Relaxed point defects in Nb12WO33 (C2)

Each is one defect in a periodic cell, named by the atoms that it adds and removes. Nearby atoms may have rearranged, and its site needn't be the most stable one. Unless it was free, the lattice is the bulk crystal's, which may come from another functional.

N in place of one O atom (NNb36O98W3, charge +1), loosely relaxed in r2SCAN:
138
Lattice="0 11.466 0 -11.2161 5.733 -0.0148 1.3762 5.733 14.8926" pbc="T T T"
W -11.21 6.704 -0.015
O -3.426 1.893 0.087
O -3.405 5.712 0.106
O -3.422 9.537 0.073
O -9.729 5.737 0.23
O -9.733 9.56 0.224
O -9.738 13.38 0.242
Nb -3.432 11.435 0.629
Nb -3.399 3.784 0.66
Nb -3.402 7.606 0.655
O -5.198 3.824 1.187
O -5.193 7.65 1.198
O -5.209 11.456 1.162
O -0.257 5.764 1.449
O -0.243 9.604 1.45
O -0.253 1.949 1.458
O -7.182 5.722 1.528
O -7.184 9.531 1.49
O -7.171 13.36 1.54
Nb -6.996 7.618 2.02
Nb -7.009 11.429 2.031
Nb -6.97 15.267 2.058
O -2.617 3.815 2.312
O -2.597 7.669 2.298
O -2.631 11.483 2.295
O -8.916 7.666 2.585
O -8.921 11.467 2.577
O -8.918 15.297 2.589
O 0.08 3.847 3.441
Nb -10.565 7.681 3.434
O 0.081 7.682 3.421
Nb -10.568 11.508 3.438
O 0.084 11.494 3.421
Nb -10.565 15.333 3.417
O -6.371 7.568 3.731
O -6.347 11.315 3.706
O -6.367 15.296 3.753
O -1.528 5.754 4.009
O -1.553 9.58 4.022
O -1.54 13.398 4.04
Nb -2.07 11.483 4.219
Nb -2.019 3.842 4.28
Nb -2.026 7.659 4.26
O -3.766 7.544 4.826
O -3.765 15.284 4.848
O -3.756 11.443 4.876
O -10.015 7.651 5.185
O -10.019 11.509 5.179
O -10.015 15.318 5.187
O -5.651 13.258 5.336
O -5.554 9.456 5.52
O -5.648 5.606 5.629
Nb -5.618 7.438 5.61
Nb -5.668 11.277 5.663
Nb -5.57 15.052 5.691
O -1.263 3.873 6.049
O -1.236 7.683 6.018
O -1.225 11.486 6.02
O -7.484 7.644 6.302
O -7.517 11.386 6.277
O -7.472 15.171 6.346
Nb -9.173 15.246 7.015
Nb -9.163 19.119 7.048
O -9.753 9.552 7.145
Nb -9.201 11.441 7.087
O -9.72 17.193 7.146
O -9.748 13.369 7.157
O -4.916 7.617 7.445
O -4.928 11.487 7.464
O -4.869 14.939 7.482
O -0.104 13.376 7.736
O -0.197 5.721 7.766
O -0.128 9.552 7.765
Nb -0.593 11.435 7.779
Nb -0.687 7.617 7.859
Nb -0.71 15.22 7.894
O -2.379 7.736 8.589
O -2.343 11.484 8.58
O -2.39 14.917 8.623
O -8.525 11.5 8.822
O -8.629 15.329 8.874
O -8.598 19.125 8.866
Nb -4.286 7.575 9.192
Nb -4.132 11.316 9.164
O -4.076 17.08 9.223
Nb -4.283 15.257 9.279
O -4.475 9.526 9.468
O 0.161 7.675 9.708
O 0.14 11.554 9.706
O -4.981 13.157 9.672
O 0.189 15.378 9.694
N -6.005 12.358 10.026
O -6.083 15.518 10.055
O -6.061 18.906 10.058
Nb -7.665 11.716 10.607
Nb -7.847 15.445 10.615
Nb -7.794 19.243 10.636
O -8.107 9.66 10.767
O -8.355 13.519 10.896
O -8.362 17.288 10.891
O -3.452 7.556 11.111
O -3.489 11.475 11.126
O -3.435 15.044 11.107
O -9.797 11.556 11.415
Nb 0.712 11.593 11.447
Nb 0.776 15.428 11.45
O -9.885 19.239 11.435
Nb 0.741 7.737 11.452
O -9.977 15.383 11.455
O -0.903 7.631 12.306
O -0.928 11.549 12.302
O -0.886 15.398 12.255
O -7.122 11.441 12.552
O -7.234 15.306 12.565
O -7.22 19.131 12.579
Nb -2.834 7.602 12.813
Nb -2.857 11.427 12.837
Nb -2.825 15.229 12.835
O -2.64 9.536 13.31
O -2.66 17.171 13.332
O -9.585 13.429 13.429
O -2.62 13.366 13.361
O -9.6 17.271 13.426
O -9.551 21.088 13.408
O -4.625 15.298 13.619
O -4.593 11.484 13.725
O -4.624 19.119 13.665
Nb -6.414 11.424 14.228
Nb -6.419 15.258 14.202
Nb -6.405 19.082 14.225
O -0.091 9.545 14.628
O -0.079 13.4 14.626
O -0.085 17.191 14.635
O -6.4 13.362 14.757
O -6.4 17.183 14.758
O -6.4 21.003 14.778
W -9.837 16.26 14.867
W -9.821 20.097 14.865

N in place of one O atom (NNb36O98W3, charge +3), loosely relaxed in r2SCAN:
138
Lattice="0 11.466 0 -11.2161 5.733 -0.0148 1.3762 5.733 14.8926" pbc="T T T"
O -3.455 9.536 0.042
O -3.445 1.895 0.081
O -9.73 5.72 0.112
O -3.419 5.717 0.076
O -9.766 9.559 0.233
O -9.754 13.395 0.251
Nb -3.432 11.434 0.604
Nb -3.424 3.786 0.653
Nb -3.403 7.607 0.658
O -5.213 3.839 1.171
O -5.2 7.654 1.192
O -5.21 11.453 1.162
O -0.226 1.911 1.454
O -7.192 5.723 1.489
O -0.261 5.779 1.462
O -7.196 9.53 1.499
O -0.238 9.636 1.452
O -7.165 13.367 1.579
Nb -6.996 7.613 1.998
Nb -6.971 11.428 2.054
Nb -6.96 15.276 2.094
O -2.653 3.825 2.32
O -2.609 7.666 2.306
O -2.627 11.466 2.273
O -8.902 7.655 2.596
O -8.911 11.47 2.592
O -8.906 15.324 2.589
O 0.091 3.86 3.418
Nb -10.548 7.693 3.444
O 0.102 7.68 3.412
Nb -10.56 11.512 3.402
O 0.102 11.501 3.448
Nb -10.546 15.335 3.426
O -6.349 7.564 3.725
O -6.329 11.278 3.737
O -6.328 15.345 3.775
O -1.525 5.758 4.005
O -1.525 9.584 4.013
O -1.527 13.405 4.014
Nb -2.032 11.491 4.179
Nb -2.017 3.853 4.257
Nb -2.005 7.668 4.264
O -3.742 7.592 4.856
O -3.723 11.449 4.877
O -3.725 15.282 4.929
O -10.007 7.701 5.198
O -9.999 11.505 5.19
O -9.989 15.293 5.193
O -5.642 13.279 5.318
Nb -5.606 7.431 5.559
O -5.573 5.611 5.708
O -5.522 9.473 5.658
Nb -5.564 11.291 5.674
Nb -5.537 15.045 5.746
O -1.192 3.873 6.018
O -1.18 7.669 6.002
O -1.206 11.493 5.996
O -7.466 7.649 6.28
O -7.472 11.441 6.263
O -7.444 15.203 6.346
Nb -9.153 11.467 6.973
Nb -9.141 15.262 7.017
Nb -9.125 19.15 7.043
O -9.677 17.215 7.131
O -9.677 9.597 7.191
O -9.679 13.364 7.205
O -4.964 7.623 7.463
O -4.941 11.636 7.52
O -4.919 14.84 7.584
O -0.088 9.562 7.736
Nb -0.522 11.468 7.727
O -0.06 13.408 7.733
O -0.151 5.737 7.78
Nb -0.686 3.794 7.854
Nb -0.654 7.636 7.852
O -2.357 7.764 8.55
O -2.262 11.598 8.572
O -2.378 14.999 8.595
O -8.303 11.494 8.837
O -8.606 15.342 8.879
O -8.568 19.138 8.875
Nb -4.263 7.656 9.146
Nb -4.017 11.378 9.156
O -3.973 17.167 9.223
Nb -4.23 15.403 9.289
O -4.266 9.591 9.401
O 0.163 7.687 9.714
O 0.175 11.517 9.682
O 0.193 15.375 9.695
O -5.346 13.09 9.752
N -6.017 12.093 10.002
O -6.038 7.577 10.072
O -6.067 15.601 10.066
Nb -7.826 15.414 10.617
Nb -7.789 19.17 10.645
Nb -8.014 11.558 10.691
O -8.284 9.599 10.86
O -8.347 13.491 10.881
O -8.352 17.281 10.891
O -3.485 7.576 11.11
O -3.599 11.643 11.128
O -3.545 14.906 11.085
O -9.894 11.548 11.441
Nb 0.687 11.566 11.429
Nb 0.691 7.793 11.471
Nb 0.682 15.331 11.461
O -9.956 15.387 11.463
O -9.947 19.189 11.451
O -0.981 11.515 12.242
O -0.989 15.342 12.222
O -0.943 7.698 12.303
O -6.966 11.456 12.403
O -7.258 15.303 12.577
O -7.238 19.122 12.594
Nb -2.889 7.601 12.81
Nb -2.864 11.441 12.828
Nb -2.911 15.212 12.838
O -2.694 9.555 13.292
O -2.68 17.161 13.296
O -9.612 13.445 13.416
O -2.645 13.363 13.368
O -9.638 17.266 13.426
O -9.607 21.084 13.398
O -4.67 15.312 13.621
O -4.648 19.109 13.686
O -4.593 11.498 13.751
Nb -6.397 11.416 14.2
Nb -6.473 15.264 14.229
Nb -6.433 19.08 14.247
O -0.109 9.547 14.645
O -0.09 13.403 14.647
O -0.105 17.197 14.605
O -6.415 13.359 14.753
O -6.424 17.185 14.788
O -6.408 21.013 14.754
W 1.371 6.696 14.868
W 1.354 10.536 14.889
W -9.837 20.112 14.875

N in place of one O atom (NNb36O98W3, atomic moments summing to 0.7 μB), loosely relaxed in r2SCAN:
138
Lattice="0 11.466 0 -11.2161 5.733 -0.0148 1.3762 5.733 14.8926" pbc="T T T"
W -11.204 14.359 -0.01
O -3.398 1.886 0.116
O -3.391 5.709 0.107
O -3.404 9.532 0.118
O -9.741 5.706 0.24
O -9.742 9.532 0.265
O -9.747 13.373 0.254
Nb -3.404 3.784 0.653
Nb -3.404 7.604 0.652
Nb -3.404 11.428 0.665
O -5.2 3.812 1.162
O -5.197 7.627 1.166
O -5.182 11.457 1.213
O -0.272 5.769 1.439
O -0.271 1.893 1.476
O -7.2 5.717 1.512
O -7.161 9.545 1.492
O -0.259 9.619 1.463
O -7.169 13.356 1.492
Nb -6.982 7.626 2.021
Nb -7.001 11.448 2.025
Nb -6.984 15.269 2.021
O -2.619 3.833 2.306
O -2.612 7.641 2.303
O -2.558 11.47 2.294
O -8.903 7.725 2.552
O -8.937 11.466 2.556
O -8.905 15.218 2.558
O 0.044 3.882 3.398
O 0.05 7.648 3.4
Nb -10.542 7.739 3.402
Nb -10.578 11.508 3.408
N 0.117 11.503 3.433
Nb -10.546 15.277 3.403
O -6.369 7.609 3.708
O -6.41 11.438 3.72
O -6.366 15.259 3.708
O -1.556 5.76 4.017
O -1.557 9.565 4.02
O -1.56 13.423 4.025
Nb -2.041 3.856 4.265
Nb -2.042 7.674 4.262
Nb -2.003 11.501 4.266
O -3.777 7.644 4.845
O -3.781 11.47 4.808
O -3.778 15.3 4.847
O -10.029 7.633 5.165
O -10.022 11.492 5.166
O -10.036 15.364 5.167
O -5.7 9.499 5.449
O -5.705 5.679 5.455
O -5.703 13.324 5.457
Nb -5.572 11.332 5.635
Nb -5.613 7.511 5.662
Nb -5.61 15.155 5.66
O -1.21 3.855 6.005
O -1.209 7.658 6.004
O -1.201 11.488 5.996
O -7.505 7.645 6.316
O -7.489 11.464 6.317
O -7.507 15.287 6.311
Nb -9.17 11.485 7.007
Nb -9.185 15.308 7.039
Nb -9.186 19.129 7.041
O -9.714 9.573 7.116
O -9.714 13.404 7.113
O -9.724 17.22 7.135
O -4.918 7.593 7.44
O -4.914 11.413 7.432
O -4.922 15.239 7.442
O -0.134 9.575 7.743
O -0.134 13.399 7.74
Nb -0.661 3.848 7.844
O -0.125 5.754 7.75
Nb -0.661 7.66 7.84
Nb -0.655 11.487 7.864
O -2.351 11.467 8.547
O -2.348 7.638 8.559
O -2.349 15.296 8.56
O -8.639 11.494 8.868
O -8.636 15.324 8.878
O -8.64 19.126 8.878
Nb -4.233 7.514 9.219
Nb -4.246 11.336 9.213
Nb -4.234 15.158 9.22
O -4.182 9.503 9.443
O -4.18 13.324 9.441
O -4.194 17.147 9.446
O 0.181 7.677 9.701
O 0.177 11.494 9.707
O 0.182 15.31 9.701
O -6.077 7.656 10.039
O -6.078 11.474 10.036
O -6.076 15.288 10.044
Nb -7.82 11.497 10.601
Nb -7.81 15.318 10.62
Nb -7.808 19.141 10.622
O -8.299 9.582 10.857
O -8.299 13.405 10.86
O -8.294 17.227 10.866
O -3.424 11.432 11.146
O -3.432 7.607 11.155
O -3.432 15.257 11.155
Nb 0.735 7.687 11.454
O -9.92 11.498 11.464
Nb 0.74 11.509 11.466
O -9.92 15.321 11.467
Nb 0.734 15.33 11.455
O -9.92 19.142 11.469
O -0.895 7.645 12.314
O -0.891 11.472 12.319
O -0.896 15.297 12.315
O -7.228 11.473 12.564
O -7.237 15.295 12.576
O -7.234 19.118 12.573
Nb -2.832 7.618 12.848
Nb -2.834 11.441 12.841
Nb -2.835 15.265 12.849
O -2.634 9.534 13.358
O -9.556 13.41 13.426
O -2.634 13.358 13.359
O -9.556 17.227 13.422
O -2.636 17.179 13.373
O -9.551 21.054 13.419
O -4.624 11.456 13.677
O -4.631 15.28 13.677
O -4.629 19.096 13.678
Nb -6.418 11.434 14.204
Nb -6.42 15.255 14.217
Nb -6.417 19.079 14.217
O -0.072 9.521 14.633
O -0.07 13.378 14.627
O -0.073 17.172 14.603
O -6.421 13.355 14.749
O -6.417 21.003 14.748
O -6.427 17.18 14.753
W -9.829 12.414 14.868
W -9.829 16.242 14.875

N in place of one O atom (NNb36O98W3, charge +2, atomic moments summing to 0.7 μB), loosely relaxed in r2SCAN:
138
Lattice="0 11.466 0 -11.2161 5.733 -0.0148 1.3762 5.733 14.8926" pbc="T T T"
O -3.434 1.89 0.086
O -3.415 5.713 0.099
O -3.434 9.535 0.062
O -9.727 5.728 0.178
O -9.745 9.557 0.228
O -9.744 13.387 0.245
Nb -3.428 11.431 0.62
Nb -3.405 3.782 0.658
Nb -3.402 7.605 0.658
O -5.2 3.826 1.184
O -5.194 7.655 1.199
O -5.205 11.454 1.174
O -0.241 1.928 1.458
O -7.184 5.722 1.508
O -0.26 5.767 1.453
O -7.189 9.53 1.499
O -0.241 9.617 1.453
O -7.171 13.364 1.555
Nb -6.992 7.615 2.015
Nb -6.99 11.429 2.038
Nb -6.963 15.27 2.072
O -2.626 3.814 2.315
O -2.599 7.667 2.304
O -2.621 11.471 2.285
O -8.911 7.658 2.586
O -8.923 11.468 2.574
O -8.912 15.31 2.588
O 0.085 3.85 3.429
Nb -10.555 7.684 3.436
O 0.092 7.677 3.416
Nb -10.567 11.508 3.409
O 0.092 11.494 3.436
Nb -10.553 15.331 3.42
O -6.365 7.553 3.732
O -6.365 11.313 3.728
O -6.353 15.317 3.763
O -1.527 5.753 4.006
O -1.538 9.578 4.021
O -1.532 13.398 4.027
Nb -2.046 11.483 4.201
Nb -2.014 3.844 4.273
Nb -2.018 7.66 4.263
O -3.757 7.562 4.841
O -3.743 11.444 4.867
O -3.748 15.28 4.881
O -10.008 7.671 5.191
O -10.013 11.5 5.179
O -10.002 15.305 5.19
O -5.657 13.265 5.33
O -5.559 9.463 5.544
Nb -5.611 7.435 5.597
O -5.623 5.606 5.668
Nb -5.605 11.283 5.66
Nb -5.553 15.049 5.709
O -1.231 3.867 6.035
O -1.213 7.674 6.012
O -1.218 11.489 6.009
O -7.475 7.644 6.304
O -7.492 11.406 6.297
O -7.46 15.177 6.345
Nb -9.184 11.443 7.006
Nb -9.157 15.244 7.015
Nb -9.149 19.125 7.045
O -9.701 17.196 7.141
O -9.723 9.568 7.162
O -9.722 13.358 7.172
O -4.927 7.643 7.45
O -4.923 11.533 7.482
O -4.893 14.898 7.524
O -0.095 13.382 7.737
O -0.194 5.723 7.77
O -0.099 9.547 7.754
Nb -0.559 11.437 7.756
Nb -0.676 7.619 7.858
Nb -0.706 15.23 7.882
O -2.375 7.777 8.576
O -2.31 11.437 8.571
O -2.388 14.946 8.614
O -8.471 11.507 8.839
O -8.617 15.329 8.876
O -8.598 19.129 8.873
Nb -4.272 7.63 9.177
Nb -4.087 11.328 9.165
O -4.037 17.123 9.211
Nb -4.271 15.334 9.283
O -4.463 9.553 9.488
O 0.154 7.664 9.713
O 0.141 11.549 9.7
O -5.093 13.123 9.698
O 0.197 15.381 9.692
N -6.011 12.277 10.014
O -6.058 7.46 10.056
O -6.08 15.546 10.066
Nb -7.835 11.635 10.627
Nb -7.843 15.424 10.619
Nb -7.79 19.199 10.636
O -8.192 9.63 10.809
O -8.371 13.511 10.9
O -8.366 17.281 10.893
O -3.463 7.559 11.108
O -3.504 11.549 11.123
O -3.48 14.98 11.097
O -9.806 11.552 11.421
Nb 0.701 11.586 11.439
O -9.912 19.219 11.446
Nb 0.718 7.76 11.46
O -9.983 15.384 11.454
Nb 0.747 15.388 11.451
O -0.922 15.381 12.24
O -0.919 7.641 12.313
O -0.939 11.539 12.3
O -7.075 11.45 12.49
O -7.244 15.305 12.572
O -7.226 19.126 12.583
Nb -2.856 7.596 12.812
Nb -2.847 11.429 12.833
Nb -2.854 15.218 12.831
O -2.657 9.541 13.302
O -2.67 17.163 13.319
O -9.601 13.436 13.426
O -2.628 13.364 13.368
O -9.607 17.264 13.425
O -9.574 21.088 13.405
O -4.638 15.304 13.621
O -4.596 11.488 13.723
O -4.631 19.114 13.675
Nb -6.4 11.422 14.215
Nb -6.434 15.26 14.212
Nb -6.415 19.082 14.233
O -0.098 9.547 14.631
O -0.082 13.399 14.636
O -0.093 17.19 14.622
O -6.403 13.361 14.756
O -6.408 17.185 14.772
O -6.4 21.007 14.769
W 1.371 10.527 14.882
W -9.838 12.43 14.868
W -9.827 20.104 14.87

N in place of one O atom (NNb72O197W6, charge -1), relaxed in r2SCAN:
276
Lattice="11.2161 -9.555 0.0148 1.3762 -1.911 14.8926 -11.2161 -13.377 -0.0148" pbc="T T T"
W 0.004 -21.973 0.002
W 0 -18.15 0.002
W -0.002 -14.334 0.005
W -0.004 -10.517 0.01
W -0.003 -6.683 0.007
W 0 -2.865 0.002
O -3.413 -17.213 0.117
O -3.417 -13.395 0.124
O 7.804 -11.48 0.138
O -3.418 -9.573 0.126
O 7.8 -7.655 0.135
O -3.417 -5.748 0.126
O 1.469 -19.119 0.283
O 1.467 -15.304 0.284
O -9.746 -13.391 0.272
O 1.47 -11.483 0.283
O 1.465 -7.645 0.305
O 1.471 -3.834 0.28
Nb -3.406 -19.138 0.662
Nb -3.41 -15.318 0.665
Nb 7.807 -13.403 0.682
Nb -3.408 -11.497 0.668
Nb 7.812 -9.581 0.682
Nb -3.405 -7.673 0.665
O -5.201 -15.294 1.207
O 6.016 -13.383 1.227
O -5.202 -11.474 1.208
O 6.022 -9.557 1.228
O -5.201 -7.65 1.202
O 6.018 -5.731 1.219
O -0.28 -20.98 1.447
O -0.284 -17.16 1.449
O -0.279 -1.873 1.447
O 4.024 -15.301 1.526
O -7.19 -13.389 1.514
O -0.283 -13.342 1.451
O 4.03 -11.478 1.532
O -7.19 -9.568 1.512
O -0.282 -9.525 1.453
O 4.033 -7.655 1.527
O -0.289 -5.688 1.451
O 4.028 -3.833 1.529
Nb 4.222 -17.216 2.045
Nb -6.998 -15.306 2.035
Nb 4.218 -13.394 2.048
Nb -6.996 -11.483 2.033
Nb 4.223 -5.752 2.047
Nb 4.225 -9.572 2.062
O -2.591 -19.085 2.302
O -2.596 -15.274 2.306
O -2.598 -11.454 2.31
O 8.646 -9.536 2.306
O -2.596 -7.63 2.307
O -2.594 -3.805 2.307
O 2.277 -17.184 2.565
O -8.938 -15.275 2.552
O 2.275 -13.363 2.566
O -8.938 -11.449 2.552
O 2.282 -9.54 2.572
O 2.28 -5.714 2.564
O 0.094 -22.889 3.407
Nb 0.646 -20.967 3.427
O 0.084 -19.066 3.407
Nb 0.647 -17.145 3.427
O 0.081 -15.247 3.408
Nb 0.646 -13.325 3.43
O 0.085 -11.427 3.417
Nb 0.657 -9.504 3.448
O 0.086 -7.601 3.412
Nb 0.647 -5.68 3.425
O 0.085 -3.78 3.407
Nb 0.646 -1.857 3.428
O 4.803 -17.226 3.746
O -6.414 -15.311 3.736
O -6.415 -11.493 3.735
O 4.809 -5.764 3.748
O 4.797 -13.411 3.75
O 4.804 -9.574 3.757
O -1.534 -20.983 4.011
O -1.536 -17.164 4.018
O -1.537 -13.344 4.019
O 9.684 -11.43 4.027
O -1.534 -9.52 4.025
O -1.534 -5.695 4.016
Nb -2.022 -19.073 4.267
Nb -2.025 -15.25 4.27
Nb -2.024 -11.426 4.273
Nb 9.193 -9.515 4.291
Nb -2.019 -7.602 4.269
Nb -2.02 -3.779 4.271
O -3.763 -19.101 4.832
O -3.765 -15.268 4.834
O -3.764 -11.448 4.837
O 7.442 -9.538 4.808
O -3.76 -7.624 4.833
O 7.456 -13.353 4.857
O 1.206 -20.978 5.182
O 1.211 -17.163 5.181
O 1.212 -13.355 5.182
O 1.217 -9.521 5.19
O 1.213 -5.69 5.178
O 1.212 -1.879 5.181
O -5.639 -17.239 5.449
O -5.641 -9.591 5.445
O 5.575 -15.326 5.458
O -5.645 -13.415 5.457
O 5.56 -11.51 5.456
O 5.572 -7.69 5.486
Nb 5.617 -17.31 5.675
Nb -5.606 -15.406 5.665
Nb 5.615 -13.487 5.676
Nb -5.607 -11.579 5.664
Nb 5.628 -9.676 5.708
Nb 5.616 -5.854 5.677
O -1.21 -19.082 6.006
O -1.213 -15.267 6.01
O -1.212 -11.45 6.01
O 10.004 -9.526 6.014
O -1.211 -7.608 6.009
O -1.201 -3.791 6.003
O 3.729 -17.187 6.341
O -7.488 -15.291 6.331
O 3.728 -13.37 6.347
O -7.492 -11.446 6.326
O 3.728 -5.731 6.335
O 3.743 -9.554 6.381
Nb 2.028 -20.997 7.042
Nb 2.034 -17.173 7.042
Nb -9.186 -15.263 7.029
Nb 2.033 -13.351 7.045
Nb 2.033 -5.712 7.039
O -9.684 -13.351 7.123
Nb 2.047 -9.532 7.089
O 1.496 -7.618 7.146
O 1.501 -19.079 7.15
O 1.498 -15.262 7.153
O 1.493 -11.446 7.152
O 1.504 -3.8 7.151
O -4.922 -15.32 7.445
O -4.931 -11.491 7.446
O 6.381 -9.623 7.427
O -4.927 -7.674 7.444
O 6.284 -13.415 7.463
O 6.291 -5.748 7.459
O -0.128 -20.99 7.746
O -0.118 -17.171 7.742
O -0.129 -13.355 7.743
O -0.139 -9.53 7.746
O -0.113 -5.709 7.739
O 11.089 -11.444 7.76
Nb -0.66 -19.082 7.856
Nb -0.661 -15.264 7.859
Nb -0.661 -11.441 7.861
Nb 10.537 -9.53 7.888
Nb -0.66 -7.617 7.859
Nb -0.658 -3.8 7.858
O -2.358 -7.631 8.549
O -2.348 -19.035 8.557
O -2.355 -15.284 8.56
O 8.868 -13.444 8.559
O -2.36 -11.457 8.55
O 8.894 -9.546 8.579
O 2.578 -20.99 8.891
O 2.58 -17.174 8.89
O -8.635 -15.265 8.876
O 2.583 -13.365 8.892
O 2.504 -9.527 8.912
O 2.592 -5.703 8.885
Nb -4.238 -19.239 9.225
Nb -4.243 -15.407 9.231
Nb 6.971 -13.479 9.244
Nb -4.244 -11.573 9.229
Nb -4.242 -7.744 9.229
Nb 6.888 -9.682 9.3
O -4.218 -17.235 9.446
O -4.204 -13.41 9.434
O 7.124 -11.532 9.436
O -4.198 -9.588 9.438
O 7.125 -7.685 9.377
O 7.01 -15.331 9.47
O 0.197 -22.905 9.714
O 0.173 -19.082 9.712
O 0.161 -15.267 9.716
O 0.143 -11.465 9.719
O 0.147 -7.597 9.717
O 0.168 -3.788 9.713
O 5.13 -17.189 10.064
O -6.082 -15.274 10.053
O 5.137 -13.336 10.063
O -6.084 -11.449 10.05
N 5.133 -9.534 10.071
O 5.143 -5.786 10.064
Nb 3.392 -20.988 10.63
Nb 3.393 -17.16 10.633
Nb -7.822 -15.266 10.617
Nb 3.394 -13.331 10.637
Nb 3.397 -5.724 10.63
Nb 3.418 -9.524 10.658
O 2.907 -19.079 10.881
O 2.907 -15.258 10.882
O -8.3 -13.35 10.866
O 2.866 -11.452 10.894
O 2.866 -7.605 10.899
O 2.916 -3.802 10.876
O 7.843 -9.56 11.149
O -3.443 -19.134 11.153
O -3.432 -15.295 11.155
O 7.776 -13.414 11.177
O -3.437 -11.48 11.156
O -3.436 -7.671 11.159
Nb 0.738 -22.89 11.469
O 1.295 -20.986 11.491
Nb 0.73 -19.066 11.467
O 1.291 -17.167 11.489
Nb 0.726 -15.243 11.471
O 1.287 -13.356 11.496
Nb 0.716 -11.423 11.473
O 1.177 -9.523 11.523
Nb 0.716 -7.598 11.473
O 1.289 -5.689 11.492
Nb 0.729 -3.78 11.469
O 1.3 -1.88 11.492
O -0.906 -19.102 12.322
O -0.906 -15.284 12.334
O 10.311 -13.371 12.342
O -0.915 -11.511 12.344
O -0.916 -7.588 12.343
O 10.329 -9.547 12.354
O 3.973 -21.012 12.592
O 3.972 -17.196 12.593
O -7.244 -15.285 12.579
O 3.977 -13.385 12.593
O 3.904 -9.557 12.637
O 3.981 -5.717 12.591
Nb -2.845 -19.125 12.851
Nb -2.846 -15.301 12.855
Nb 8.372 -13.392 12.872
Nb -2.845 -11.482 12.854
Nb 8.38 -9.568 12.861
Nb -2.846 -7.657 12.857
O 1.675 -22.898 13.449
O -2.649 -21.031 13.371
O 1.657 -19.074 13.446
O -2.653 -17.211 13.372
O 1.656 -15.261 13.448
O 8.549 -15.296 13.4
O -2.668 -13.393 13.383
O 8.565 -11.474 13.383
O -2.642 -9.568 13.369
O 1.657 -3.787 13.448
O 1.645 -11.442 13.453
O 1.651 -7.606 13.452
O -4.636 -19.113 13.686
O 6.574 -17.208 13.703
O -4.642 -15.303 13.684
O 6.576 -13.375 13.705
O -4.64 -11.472 13.688
O 6.564 -9.558 13.657
Nb 4.783 -17.231 14.236
Nb -6.434 -15.322 14.221
Nb 4.785 -13.407 14.239
Nb -6.433 -11.498 14.219
Nb 4.783 -9.589 14.238
Nb 4.786 -5.765 14.236
O -0.091 -21.033 14.611
O -0.095 -17.214 14.616
O -0.098 -13.4 14.622
O 11.126 -11.472 14.619
O -0.095 -9.569 14.62
O -0.096 -5.742 14.616
O 4.79 -19.128 14.777
O -6.425 -17.218 14.767
O 4.792 -15.306 14.779
O -6.426 -13.396 14.762
O 4.79 -11.483 14.777
O 4.798 -7.66 14.777
